Relaxed point defects in Ba3SbBO3 (P63/mmc)

Each is one defect in a periodic cell, named by the atoms that it adds and removes. Nearby atoms may have rearranged, and its site needn't be the most stable one. Unless it was free, the lattice is the bulk crystal's, which may come from another functional.

Sb in place of one Ba atom (B6Ba17O18Sb7, charge -2, atomic moments summing to 0.4 μB), relaxed in r2SCAN+rVV10:
48
Lattice="8.3567 4.8248 0 0 9.6495 0 0 0 14.5353" pbc="T T T"
Sb 2.824 4.85 0.033
Sb 5.51 9.66 0.031
Sb 8.334 14.412 0.026
Ba 2.757 1.602 1.542
Ba 5.571 6.436 1.586
Ba 8.343 11.236 1.559
O 1.195 2.513 3.553
O 4.353 2.525 3.612
O 5.577 4.602 3.645
Ba 2.818 4.843 3.612
O 1.585 7.316 3.626
O 7.149 7.336 3.62
B 2.784 8.021 3.633
B 8.353 8.033 3.586
O 2.766 9.413 3.605
O 8.349 9.421 3.566
Ba 5.512 9.661 3.621
O 6.762 12.147 3.63
B 5.566 12.86 3.635
Ba 8.351 14.402 3.628
O 3.999 7.34 3.651
Ba 2.663 1.629 5.677
Ba 8.326 11.081 5.727
Ba 5.758 6.55 5.763
Sb 2.983 4.958 7.171
Sb 5.391 9.717 7.201
Sb 8.31 14.292 7.19
Sb 0.557 3.429 7.763
Ba 2.76 8.071 8.866
Ba 5.569 12.837 8.868
Ba 0 0.28 10.691
Ba 2.527 4.671 10.705
Ba 5.804 9.516 10.711
O 5.479 5.001 10.861
O 4.277 7.082 10.863
O 1.189 7.221 10.864
O 2.863 9.819 10.881
O 4.06 11.902 10.879
O 7.144 12.054 10.878
B 5.46 6.377 11.029
B 2.886 11.192 11.083
B 8.344 11.384 11.069
O 6.629 7.05 11.342
O 8.342 10.055 11.443
O 1.737 2.201 11.472
Ba 5.557 3.22 12.881
Ba 2.778 8.026 12.882
Ba 8.341 8.04 13.102

Sb in place of one Ba atom (B6Ba17O18Sb7, charge -4, atomic moments summing to 0.4 μB), loosely relaxed in r2SCAN+rVV10:
48
Lattice="8.3567 4.8248 0 0 9.6495 0 0 0 14.5353" pbc="T T T"
Sb 2.838 4.866 0.019
Sb 0.002 9.576 0.027
Sb 5.518 9.693 0.032
Ba 2.75 1.64 1.584
Ba 5.612 6.474 1.589
Ba 8.351 11.23 1.602
O 4.017 7.417 3.543
O 1.198 2.552 3.563
O 4.341 2.584 3.563
B 5.568 3.242 3.567
O 0.001 4.629 3.638
O 5.61 4.632 3.557
O 1.608 7.344 3.552
O 7.156 7.377 3.566
B 2.791 8.074 3.568
B 8.356 8.067 3.582
O 2.748 9.465 3.577
O 6.748 12.157 3.551
Ba 2.908 4.931 3.682
Ba 5.457 9.738 3.697
Ba 8.35 14.365 3.689
Ba 2.476 1.838 5.849
Ba 5.928 6.678 5.897
Ba 0.013 5.952 5.977
Sb 3.164 5.107 7.074
Sb 8.338 14.089 7.11
Sb 5.223 9.898 7.15
Sb 0.059 2.847 8.158
Ba 5.547 3.236 8.812
Ba 2.8 8.089 8.81
Ba 2.458 4.596 10.517
Ba 5.907 9.428 10.543
Ba 0.008 0.33 10.632
O 4.286 7.07 10.831
O 1.204 7.215 10.83
O 4.079 11.891 10.835
O 7.157 12.039 10.842
O 5.469 4.981 10.854
O 2.892 9.803 10.872
B 0.004 6.56 11.041
B 5.439 6.345 11.081
B 2.927 11.168 11.093
O 0.006 5.228 11.425
O 6.571 6.991 11.543
O 1.8 2.17 11.562
Ba 2.8 8.016 12.828
Ba 5.564 12.853 12.829
Ba 0.003 3.218 13.122

Sb in place of one B atom (B5Ba18O18Sb7, charge +2), loosely relaxed in r2SCAN+rVV10:
48
Lattice="8.3567 4.8248 0 0 9.6495 0 0 0 14.5353" pbc="T T T"
Ba 0.01 6.448 1.565
Ba 5.565 6.422 1.57
Ba 2.785 11.256 1.557
Ba 0.002 0.022 3.482
Ba 2.771 4.816 3.484
Ba 5.595 9.633 3.48
O 5.543 4.599 3.585
O 3.976 7.317 3.592
O 1.573 7.378 3.58
B 2.791 8.04 3.573
O 2.828 9.427 3.561
O 4.394 12.137 3.559
O 6.795 12.197 3.588
B 5.577 12.863 3.573
O 1.409 2.405 3.893
O 0.004 4.839 3.899
O 6.953 7.226 3.906
Sb 0.011 3.214 4.975
Ba 5.339 6.305 5.698
Ba 3.031 11.114 5.659
Ba 8.353 11.525 5.694
Sb 0.009 0.213 7.145
Sb 2.601 4.71 7.131
Sb 5.761 9.542 7.19
Ba 0.004 3.215 8.896
Ba 5.565 3.213 8.862
Ba 2.774 8.047 8.863
B 2.785 1.608 10.849
O 5.554 5.041 10.802
B 5.556 6.433 10.84
O 1.196 7.143 10.804
O 4.348 7.126 10.803
O 2.787 9.865 10.813
B 8.348 11.269 10.841
O 3.992 11.952 10.813
O 7.143 11.967 10.803
O 1.583 2.301 10.91
Ba 2.761 4.82 10.915
Ba 8.352 4.841 10.913
O 6.759 7.126 10.907
Ba 5.581 9.644 10.915
O 8.348 9.881 10.906
Ba 5.571 3.219 12.915
Ba 2.776 8.04 12.915
Ba 0 3.223 12.966
Sb 2.803 4.838 14.483
Sb 0 9.634 14.492
Sb 5.564 9.657 14.487

Sb in place of one B atom (B5Ba18O18Sb7, charge +1, atomic moments summing to 0.5 μB), loosely relaxed in r2SCAN+rVV10:
48
Lattice="8.3567 4.8248 0 0 9.6495 0 0 0 14.5353" pbc="T T T"
Ba 2.766 1.619 1.554
Ba 0.006 6.426 1.564
Ba 5.584 6.434 1.565
Ba 2.782 4.826 3.503
Ba 8.355 4.828 3.495
Ba 5.584 9.642 3.496
O 5.548 4.601 3.591
O 3.979 7.325 3.597
O 1.576 7.371 3.587
B 2.79 8.04 3.584
O 2.819 9.427 3.579
O 4.389 12.145 3.578
O 6.789 12.193 3.596
B 5.575 12.864 3.585
O 1.423 2.396 3.819
O 0.005 4.856 3.823
O 6.942 7.219 3.83
Sb 0.01 3.217 4.885
Ba 5.379 6.329 5.716
Ba 2.992 11.139 5.692
Ba 8.352 11.473 5.71
Sb 0.002 0.124 7.19
Sb 2.674 4.762 7.18
Sb 5.671 9.593 7.222
Ba 0.006 3.216 8.827
Ba 2.779 8.042 8.844
Ba 5.57 12.863 8.845
O 3.99 2.304 10.835
O 5.557 5.041 10.828
B 5.561 6.433 10.85
O 1.198 7.138 10.83
O 4.354 7.127 10.83
O 2.786 9.866 10.835
O 7.146 11.962 10.83
B 2.784 1.609 10.853
O 1.58 2.303 10.885
Ba 2.767 4.818 10.901
Ba 8.355 4.839 10.899
O 6.764 7.128 10.886
Ba 5.582 9.646 10.901
O 8.351 9.875 10.887
B 8.351 11.264 10.851
Ba 5.571 3.218 12.931
Ba 2.776 8.04 12.934
Ba 0.002 3.217 12.953
Sb 2.799 4.835 14.491
Sb 0.002 9.637 14.497
Sb 5.562 9.657 14.492

Ba in place of one O atom (B6Ba19O17Sb6, charge +2), loosely relaxed in r2SCAN+rVV10:
48
Lattice="8.3567 4.8248 0 0 9.6495 0 0 0 14.5353" pbc="T T T"
Sb 2.674 4.788 0.021
Sb 5.698 9.598 0.055
Ba 0.022 3.181 1.351
Ba 3.067 11.096 1.628
Ba 8.337 11.646 1.589
Ba 5.276 6.297 1.693
B 5.561 3.214 3.708
O 5.544 4.606 3.723
O 1.539 7.346 3.696
O 3.951 7.337 3.727
B 2.752 8.037 3.711
O 2.759 9.428 3.689
O 4.362 12.16 3.695
O 6.776 12.182 3.689
O 1.141 2.608 3.817
Ba 8.346 4.849 3.845
O 7.147 7.414 3.756
Ba 5.567 9.641 3.846
Ba 2.744 4.811 3.878
B 8.315 8.104 4.103
Ba 2.793 1.62 5.805
Ba 5.536 6.446 5.822
Ba 8.328 11.267 5.822
Sb 8.34 4.815 7.297
Sb 2.805 4.859 7.314
Sb 5.515 9.687 7.322
Ba 8.344 8.064 8.681
Ba 5.557 3.237 8.839
Ba 2.775 8.066 8.837
O 1.579 2.322 10.745
O 6.748 7.147 10.738
O 8.341 9.913 10.736
Ba 8.35 4.832 10.821
Ba 2.788 4.86 10.83
B 5.549 6.453 10.849
Ba 5.543 9.687 10.829
B 2.78 1.63 10.857
O 3.98 2.33 10.918
O 5.554 5.064 10.909
O 1.193 7.162 10.914
O 4.349 7.152 10.909
O 2.776 9.891 10.916
B 8.343 11.298 10.852
O 7.137 11.987 10.911
Ba 8.337 8.076 12.564
Ba 5.555 3.24 12.899
Ba 2.795 8.06 12.901
Sb 8.356 4.978 14.528

Ba in place of one O atom (B6Ba19O17Sb6, charge +4), loosely relaxed in r2SCAN+rVV10:
48
Lattice="8.3567 4.8248 0 0 9.6495 0 0 0 14.5353" pbc="T T T"
Sb 2.581 4.705 0.063
Sb 5.757 9.527 0.124
Ba 8.345 11.609 1.329
Ba 5.186 6.206 1.517
Ba 3.154 11.024 1.472
Ba 0.029 3.127 1.75
O 2.742 9.311 3.54
O 5.577 4.492 3.56
O 1.529 7.206 3.614
B 2.738 7.922 3.603
O 6.796 12.04 3.604
O 4.375 12.06 3.639
B 5.584 12.752 3.602
Ba 8.349 14.224 3.558
O 3.948 7.233 3.651
Ba 2.874 4.743 3.835
Ba 5.448 9.574 3.826
O 1.168 2.593 4.217
O 7.152 7.441 4.188
B 8.329 7.213 4.775
Ba 5.355 6.478 5.891
Ba 2.975 11.287 5.889
Ba 8.333 11.491 5.873
Sb 8.336 5.238 6.904
Sb 2.683 4.913 7.304
Sb 5.639 9.746 7.304
Ba 8.341 8.195 8.783
Ba 5.512 3.349 8.851
Ba 2.813 8.17 8.853
B 2.782 1.702 10.846
O 1.58 2.389 10.774
Ba 2.748 4.928 10.849
Ba 8.345 4.95 10.777
B 5.539 6.526 10.839
O 6.739 7.215 10.767
O 1.186 7.276 10.845
Ba 5.577 9.758 10.85
O 8.339 10.013 10.838
B 8.339 11.4 10.842
O 7.135 12.1 10.846
O 3.987 2.4 10.87
O 5.54 5.135 10.894
O 4.334 7.224 10.861
O 2.782 9.96 10.898
Ba 8.333 8.109 12.672
Ba 5.545 3.304 12.844
Ba 2.796 8.117 12.847
Sb 8.35 5.062 14.507

Ba in place of one O atom (B6Ba19O17Sb6, charge -2), loosely relaxed in r2SCAN+rVV10:
48
Lattice="8.3567 4.8248 0 0 9.6495 0 0 0 14.5353" pbc="T T T"
Sb 5.651 9.651 0.054
Ba 0.09 3.323 1.36
Ba 5.363 6.352 1.649
Ba 2.952 11.125 1.597
Ba 8.317 11.551 1.55
B 5.542 3.223 3.729
O 5.538 4.613 3.722
O 1.555 7.328 3.74
O 3.96 7.337 3.743
O 7.13 7.344 3.686
B 2.757 8.031 3.724
O 2.752 9.423 3.717
Ba 0.001 9.627 3.75
O 6.755 12.186 3.722
O 1.12 2.541 3.806
O 4.343 2.521 3.752
Ba 2.732 4.786 3.819
Ba 5.583 9.661 3.788
B 8.282 8.024 4.195
Ba 8.319 11.083 5.716
Ba 2.705 1.65 5.779
Ba 5.622 6.525 5.755
Sb 2.856 4.895 7.344
Sb 8.331 14.406 7.29
Sb 5.453 9.725 7.354
Ba 8.335 8.096 8.644
Ba 5.578 3.231 8.829
Ba 2.76 8.052 8.839
O 1.574 2.331 10.731
O 6.755 7.158 10.726
O 8.343 9.915 10.744
B 5.554 6.464 10.835
B 2.773 1.638 10.856
O 3.974 2.337 10.93
Ba 2.796 4.849 10.878
Ba 8.351 4.844 10.869
O 5.559 5.075 10.882
O 1.194 7.164 10.92
O 4.355 7.165 10.884
Ba 5.538 9.697 10.878
O 2.769 9.898 10.916
B 8.345 11.298 10.855
O 7.141 11.993 10.905
Ba 8.303 8.072 12.675
Ba 5.591 3.264 12.979
Ba 2.795 8.072 12.989
Sb 0.049 0.125 14.497
Sb 2.771 4.817 14.519

Ba in place of one O atom (B6Ba19O17Sb6, charge +3, atomic moments summing to 0.5 μB), loosely relaxed in r2SCAN+rVV10:
48
Lattice="8.3567 4.8248 0 0 9.6495 0 0 0 14.5353" pbc="T T T"
Sb 2.645 4.774 0.033
Sb 5.733 9.588 0.088
Ba 0.034 3.175 1.407
Ba 3.108 11.086 1.545
Ba 8.348 11.687 1.503
Ba 5.259 6.282 1.628
O 5.559 4.587 3.7
O 1.528 7.324 3.682
O 3.945 7.331 3.71
B 2.738 8.024 3.69
O 2.743 9.418 3.662
O 4.365 12.145 3.679
O 6.787 12.154 3.672
B 5.571 12.842 3.689
O 7.112 7.428 3.813
Ba 5.47 9.652 3.844
Ba 8.341 14.431 3.824
O 1.147 2.688 3.904
Ba 2.845 4.83 3.866
B 8.277 7.903 4.282
Ba 5.497 6.431 5.875
Ba 2.813 11.259 5.856
Ba 8.331 11.339 5.874
Sb 8.34 4.841 7.253
Sb 2.769 4.854 7.292
Sb 5.551 9.683 7.296
Ba 8.343 8.071 8.71
Ba 5.55 3.248 8.852
Ba 2.779 8.074 8.851
O 6.749 7.154 10.749
O 8.342 9.924 10.746
O 1.582 2.328 10.752
Ba 8.351 4.848 10.813
Ba 2.779 4.864 10.823
B 5.55 6.46 10.845
Ba 5.555 9.692 10.824
B 8.344 11.31 10.847
B 2.782 1.636 10.854
O 3.984 2.335 10.909
O 5.553 5.071 10.9
O 1.194 7.175 10.904
O 4.348 7.159 10.893
O 2.781 9.896 10.907
O 7.139 12.001 10.899
Ba 8.344 8.092 12.575
Ba 5.555 3.254 12.869
Ba 2.805 8.068 12.869
Sb 0.004 0.195 14.526

Ba in place of one O atom (B6Ba19O17Sb6, charge +1, atomic moments summing to 0.3 μB), loosely relaxed in r2SCAN+rVV10:
48
Lattice="8.3567 4.8248 0 0 9.6495 0 0 0 14.5353" pbc="T T T"
Sb 2.712 4.791 0.009
Sb 5.65 9.597 0.036
Ba 0.006 3.249 1.338
Ba 3.043 11.122 1.641
Ba 8.34 11.609 1.577
Ba 5.3 6.3 1.704
B 5.555 3.22 3.714
O 5.539 4.611 3.73
O 3.956 7.339 3.733
O 1.546 7.351 3.69
O 7.153 7.384 3.733
B 2.758 8.041 3.709
O 2.765 9.431 3.691
O 4.358 12.163 3.707
O 6.77 12.187 3.688
O 1.138 2.566 3.801
Ba 8.35 4.839 3.812
Ba 5.606 9.639 3.844
Ba 2.713 4.803 3.881
B 8.317 8.072 4.14
Ba 2.762 1.635 5.789
Ba 5.571 6.476 5.802
Ba 8.329 11.21 5.776
Sb 2.839 4.889 7.332
Sb 5.485 9.718 7.341
Sb 8.338 14.434 7.292
Ba 8.344 8.085 8.659
Ba 5.561 3.242 8.84
Ba 2.772 8.067 8.838
O 1.577 2.324 10.741
O 6.75 7.15 10.735
O 8.341 9.909 10.749
Ba 8.348 4.832 10.824
Ba 2.789 4.859 10.84
Ba 5.541 9.686 10.836
B 2.778 1.632 10.858
O 3.977 2.332 10.924
O 5.557 5.068 10.918
B 5.551 6.456 10.852
O 1.191 7.16 10.916
O 4.35 7.155 10.911
O 2.773 9.893 10.921
B 8.342 11.295 10.858
O 7.137 11.984 10.915
Ba 8.34 8.063 12.586
Ba 5.565 3.242 12.915
Ba 2.784 8.064 12.913
Sb 0.002 0.139 14.524

Ba in place of one O atom (B6Ba19O17Sb6, charge -1, atomic moments summing to 0.3 μB), loosely relaxed in r2SCAN+rVV10:
48
Lattice="8.3567 4.8248 0 0 9.6495 0 0 0 14.5353" pbc="T T T"
Sb 5.658 9.644 0.04
Ba 0.065 3.305 1.361
Ba 0.004 6.739 1.558
Ba 2.984 11.101 1.599
Ba 5.34 6.335 1.675
O 4.346 2.514 3.728
B 5.543 3.219 3.714
O 5.533 4.61 3.715
O 1.552 7.338 3.725
O 3.958 7.339 3.74
O 7.141 7.342 3.687
B 2.757 8.037 3.716
O 2.755 9.427 3.699
O 6.757 12.185 3.697
O 1.127 2.547 3.799
Ba 5.605 9.651 3.812
Ba 8.351 14.461 3.771
Ba 2.723 4.789 3.857
B 8.29 8.036 4.182
Ba 8.319 11.108 5.723
Ba 2.72 1.646 5.778
Ba 5.616 6.523 5.769
Sb 2.857 4.9 7.344
Sb 8.335 14.417 7.291
Sb 5.46 9.73 7.354
Ba 8.343 8.098 8.645
Ba 5.571 3.238 8.832
Ba 2.764 8.059 8.839
O 1.574 2.33 10.74
O 6.752 7.157 10.729
Ba 8.35 4.842 10.847
B 5.553 6.462 10.843
O 8.343 9.914 10.754
B 2.774 1.638 10.863
O 3.974 2.338 10.935
Ba 2.792 4.854 10.869
O 5.559 5.074 10.901
O 1.192 7.165 10.925
O 4.353 7.161 10.9
Ba 5.537 9.693 10.855
O 2.77 9.898 10.926
B 8.344 11.298 10.863
O 7.139 11.991 10.915
Ba 8.315 8.062 12.652
Ba 5.576 3.257 12.957
Ba 2.787 8.071 12.965
Sb 0.006 0.142 14.5
Sb 2.747 4.807 14.528

Ba in place of one Sb atom (B6Ba19O18Sb5, charge +1, atomic moments summing to 0.7 μB), loosely relaxed in r2SCAN+rVV10:
48
Lattice="8.3567 4.8248 0 0 9.6495 0 0 0 14.5353" pbc="T T T"
Ba 2.829 1.633 1.627
Ba 5.519 6.456 1.623
Ba 0.016 6.367 1.996
Ba 0.006 0.003 3.594
O 1.208 2.516 3.623
O 7.154 7.338 3.622
O 4.361 2.542 3.651
B 0.002 3.2 3.708
B 5.564 3.241 3.717
O 5.565 4.631 3.67
Ba 2.792 4.841 3.744
O 3.999 7.368 3.651
B 2.797 8.068 3.709
O 2.796 9.458 3.65
Ba 5.549 9.661 3.733
O 1.602 7.372 3.844
O 6.76 12.197 3.848
O 0.002 4.581 3.875
Ba 2.768 1.62 5.714
Ba 5.588 6.461 5.723
Ba 0.001 6.486 5.864
Sb 0.003 0.062 7.225
Sb 2.801 4.866 7.27
Sb 5.56 9.691 7.268
Ba 0.008 3.247 8.777
Ba 5.54 3.287 8.797
Ba 2.83 8.106 8.783
Ba 8.351 4.908 10.691
B 0.021 6.491 10.686
B 2.786 1.668 10.845
O 3.987 2.37 10.849
Ba 2.763 4.897 10.816
O 0.019 5.111 10.761
B 5.591 6.49 10.849
O 1.211 7.201 10.847
O 4.395 7.198 10.83
Ba 5.627 9.741 10.803
O 2.798 9.928 10.831
O 7.185 12.022 10.77
O 1.578 2.356 10.861
O 5.571 5.101 10.86
O 6.799 7.181 10.866
Ba 3.105 8.226 12.882
Ba 0.008 3.042 12.953
Ba 5.227 3.436 12.972
Ba 8.27 11.812 13.425
Sb 2.604 4.984 14.499
Sb 5.711 9.752 14.531

Ba in place of one Sb atom (B6Ba19O18Sb5, charge +3), loosely relaxed in r2SCAN+rVV10:
48
Lattice="8.3567 4.8248 0 0 9.6495 0 0 0 14.5353" pbc="T T T"
Sb 5.681 9.779 0.033
Ba 2.863 1.694 1.696
Ba 5.505 6.51 1.699
Ba 0.025 6.431 2.058
O 1.212 2.556 3.612
O 5.577 4.664 3.624
O 3.993 7.399 3.649
O 7.154 7.38 3.61
O 2.793 9.49 3.619
O 4.376 2.578 3.656
B 0.004 3.239 3.679
B 5.578 3.276 3.696
B 2.794 8.102 3.695
O 0.005 4.625 3.811
Ba 2.797 4.869 3.793
Ba 8.354 4.891 3.79
O 1.595 7.409 3.812
Ba 5.568 9.697 3.786
O 6.778 12.234 3.798
Ba 2.793 1.661 5.748
Ba 5.568 6.494 5.744
Ba 8.352 11.309 5.872
Sb 0.001 0.07 7.259
Sb 2.796 4.869 7.275
Sb 5.574 9.697 7.269
Ba 0.008 3.237 8.761
Ba 5.519 3.29 8.763
Ba 2.842 8.105 8.752
B 0.008 6.5 10.642
Ba 2.76 4.888 10.735
Ba 8.356 4.863 10.661
Ba 5.604 9.714 10.71
O 0.004 5.12 10.773
O 1.204 7.193 10.819
O 4.388 7.179 10.847
O 7.165 12.014 10.783
B 2.775 1.654 10.869
O 1.566 2.341 10.913
O 3.973 2.358 10.863
O 5.574 5.085 10.893
B 5.586 6.475 10.877
O 6.795 7.164 10.908
O 2.789 9.915 10.855
Ba 3.108 8.234 12.85
Ba 0.002 2.881 12.949
Ba 5.227 3.399 12.905
Ba 8.314 11.38 13.277
Sb 2.639 4.954 14.513

Ba in place of one Sb atom (B6Ba19O18Sb5, charge -1, atomic moments summing to 0.7 μB), relaxed in r2SCAN+rVV10:
48
Lattice="8.3567 4.8248 0 0 9.6495 0 0 0 14.5353" pbc="T T T"
Sb 2.824 4.815 0.027
Sb 5.596 9.665 0.017
Ba 0.029 6.387 1.605
Ba 5.561 6.483 1.63
Ba 2.822 11.275 1.623
Ba 2.8 4.822 3.627
Ba 5.587 9.671 3.633
Ba 0.007 0.014 3.688
B 0.014 3.222 3.722
O 0.019 4.615 3.68
O 5.586 4.617 3.723
O 1.604 7.343 3.735
O 4.01 7.354 3.675
B 2.801 8.047 3.707
O 2.807 9.437 3.736
O 4.386 12.181 3.706
O 6.794 12.18 3.719
B 5.592 12.876 3.71
O 1.219 2.532 3.756
O 7.162 7.363 3.76
Ba 0.009 6.431 5.709
Ba 5.563 6.445 5.718
Ba 2.794 11.261 5.721
Sb 2.779 4.822 7.268
Sb 0.002 9.645 7.267
Sb 5.577 9.645 7.269
Ba 2.796 8.026 8.81
Ba 8.353 8.053 8.819
Ba 5.533 12.839 8.799
Ba 8.324 14.451 10.738
O 3.957 2.29 10.829
O 5.542 5.027 10.761
B 5.56 6.417 10.799
O 1.188 7.109 10.761
O 4.351 7.11 10.847
O 6.753 7.128 10.76
O 2.757 9.852 10.836
B 8.337 11.253 10.818
O 7.129 11.941 10.81
B 2.753 1.591 10.856
O 1.549 2.285 10.873
Ba 2.768 4.816 10.906
Ba 5.558 9.635 10.908
O 8.33 9.859 10.858
Ba 2.872 7.985 12.909
Ba 8.345 8.128 12.943
Ba 5.485 12.809 12.91
Ba 0.204 9.615 14.249

Ba in place of one Sb atom (B6Ba19O18Sb5, charge -3), loosely relaxed in r2SCAN+rVV10:
48
Lattice="8.3567 4.8248 0 0 9.6495 0 0 0 14.5353" pbc="T T T"
Sb 2.785 4.809 0.009
Sb 5.559 9.669 0.012
Ba 0.021 6.405 1.593
Ba 5.511 6.466 1.585
Ba 2.799 11.242 1.588
Ba 2.772 4.816 3.565
Ba 8.319 4.847 3.634
Ba 5.564 9.664 3.569
O 4.349 2.512 3.711
B 5.554 3.213 3.728
O 5.547 4.602 3.749
O 3.983 7.347 3.692
B 2.776 8.041 3.72
B 8.35 8.051 3.734
O 8.354 9.444 3.711
O 1.197 2.537 3.777
O 1.579 7.338 3.751
O 7.141 7.366 3.758
O 2.789 9.429 3.757
O 6.753 12.166 3.765
Ba 0.008 6.443 5.713
Ba 5.55 6.445 5.717
Ba 2.782 11.247 5.716
Sb 8.352 4.822 7.247
Sb 2.786 4.812 7.269
Sb 5.588 9.65 7.269
Ba 0.012 3.224 8.816
Ba 2.807 8.031 8.782
Ba 5.571 12.847 8.82
O 1.207 7.111 10.717
O 2.802 9.877 10.727
B 2.796 1.615 10.796
O 1.596 2.313 10.785
O 4.002 2.31 10.836
O 0 5.033 10.826
O 5.568 5.041 10.757
B 0.001 6.425 10.789
B 5.582 6.429 10.787
O 4.375 7.125 10.802
O 6.776 7.137 10.756
Ba 0.007 9.647 10.84
O 7.153 11.938 10.778
Ba 2.791 4.813 10.974
Ba 5.588 9.658 10.974
Ba 2.837 8.001 12.878
Ba 8.351 8.061 12.973
Ba 5.593 12.865 12.982
Ba 0.207 9.535 14.493

Ba in place of one Sb atom (B6Ba19O18Sb5, charge +2, atomic moments summing to 0.3 μB), loosely relaxed in r2SCAN+rVV10:
48
Lattice="8.3567 4.8248 0 0 9.6495 0 0 0 14.5353" pbc="T T T"
Sb 5.725 9.829 0.011
Ba 2.835 1.638 1.648
Ba 5.488 6.502 1.655
Ba 0.043 6.295 2.027
O 1.212 2.507 3.609
O 4.368 2.538 3.648
O 5.576 4.627 3.616
O 7.157 7.337 3.609
Ba 0.001 0.003 3.655
B 0.008 3.189 3.712
B 5.571 3.238 3.685
O 4 7.364 3.656
B 2.797 8.064 3.716
O 2.793 9.453 3.651
Ba 2.827 4.829 3.777
O 1.604 7.366 3.846
Ba 5.545 9.661 3.766
O 6.769 12.193 3.791
O 0.013 4.568 3.902
Ba 2.768 1.622 5.724
Ba 5.592 6.457 5.718
Ba 0.001 6.485 5.875
Sb 0 0.054 7.22
Sb 2.8 4.867 7.275
Sb 5.553 9.685 7.273
Ba 0.009 3.253 8.768
Ba 5.531 3.286 8.774
Ba 2.824 8.107 8.781
Ba 8.35 4.898 10.666
B 0.007 6.484 10.707
B 2.776 1.676 10.844
O 3.976 2.381 10.848
Ba 2.745 4.909 10.784
O 0.007 5.105 10.783
O 5.565 5.108 10.85
Ba 5.625 9.744 10.758
O 2.79 9.937 10.831
O 7.172 12.018 10.797
O 1.566 2.36 10.865
B 5.58 6.497 10.857
O 1.198 7.192 10.891
O 4.384 7.206 10.856
O 6.789 7.185 10.878
Ba 0.012 3.037 12.933
Ba 5.226 3.433 12.915
Ba 3.108 8.274 12.884
Ba 8.317 11.772 13.385
Sb 2.622 4.982 14.48

B in place of one O atom (B7Ba18O17Sb6, charge +1), loosely relaxed in r2SCAN+rVV10:
48
Lattice="8.3567 4.8248 0 0 9.6495 0 0 0 14.5353" pbc="T T T"
Sb 6.056 9.618 0.196
Sb 2.209 4.752 0.259
B 0.07 3.959 1.394
Ba 5.655 6.436 1.557
Ba 2.72 11.216 1.58
Ba 8.331 11.736 1.708
B 0.005 3.07 2.848
O 1.204 2.614 3.463
O 7.154 7.46 3.467
O 5.564 4.639 3.64
O 4.37 2.544 3.661
B 5.564 3.249 3.721
Ba 2.76 4.844 3.666
O 3.989 7.373 3.662
B 2.789 8.065 3.728
O 2.785 9.457 3.664
Ba 5.595 9.67 3.673
Ba 8.354 4.95 3.769
O 1.576 7.383 3.84
O 6.778 12.218 3.846
Ba 2.794 1.665 5.687
Ba 5.551 6.488 5.687
Ba 8.356 11.401 5.887
Sb 2.797 4.845 7.295
Sb 8.355 4.854 7.301
Sb 5.553 9.67 7.289
Ba 8.353 8.018 8.821
Ba 5.539 3.201 8.892
Ba 2.816 8.024 8.898
O 1.6 2.236 10.821
O 6.735 7.06 10.811
Ba 2.734 4.761 10.922
B 5.54 6.37 10.928
O 1.201 7.082 10.943
Ba 0.001 9.597 10.865
Ba 5.605 9.589 10.928
O 8.349 9.825 10.861
B 2.797 11.195 10.932
B 8.351 11.212 10.92
O 7.143 11.908 10.94
O 5.531 4.979 10.993
O 4.335 7.065 10.995
O 2.806 9.803 10.996
O 4.001 11.894 10.987
Ba 8.341 7.895 12.883
Ba 2.755 7.971 12.988
Ba 5.606 12.795 12.961
Sb 0.005 9.61 14.41

B in place of one O atom (B7Ba18O17Sb6, charge +3), loosely relaxed in r2SCAN+rVV10:
48
Lattice="8.3567 4.8248 0 0 9.6495 0 0 0 14.5353" pbc="T T T"
Sb 8.346 5.068 0.097
Sb 2.149 4.684 0.31
Sb 6.185 9.538 0.281
B 0.057 3.935 1.259
Ba 5.456 6.366 1.651
Ba 2.913 11.167 1.679
Ba 8.338 11.82 1.693
B 0.013 3.027 2.804
O 1.198 2.63 3.391
O 7.166 7.473 3.367
O 5.567 4.617 3.717
O 3.97 7.339 3.702
O 2.785 9.436 3.727
O 4.391 12.164 3.712
Ba 2.804 4.816 3.818
O 1.554 7.358 3.795
B 2.77 8.041 3.75
Ba 5.556 9.639 3.809
O 6.804 12.191 3.801
B 5.587 12.872 3.752
Ba 8.355 4.96 3.859
Ba 2.825 1.631 5.803
Ba 5.529 6.457 5.805
Ba 0 6.635 5.938
Sb 0 0.042 7.338
Sb 2.797 4.861 7.327
Sb 5.56 9.685 7.324
Ba 0.001 3.238 8.79
Ba 5.545 3.234 8.921
Ba 2.813 8.056 8.921
O 1.617 2.275 10.811
O 6.729 7.098 10.802
O 8.354 9.885 10.845
Ba 2.755 4.805 10.882
Ba 8.352 4.829 10.854
Ba 5.603 9.629 10.884
B 5.539 6.41 10.973
O 1.201 7.139 11.029
B 2.808 11.235 10.973
B 8.354 11.265 10.966
O 7.147 11.962 11.024
O 5.537 5.02 11.059
O 4.338 7.108 11.076
O 2.806 9.845 11.059
O 4.01 11.933 11.067
Ba 8.343 7.945 12.682
Ba 2.74 8.024 12.962
Ba 5.629 12.839 12.956
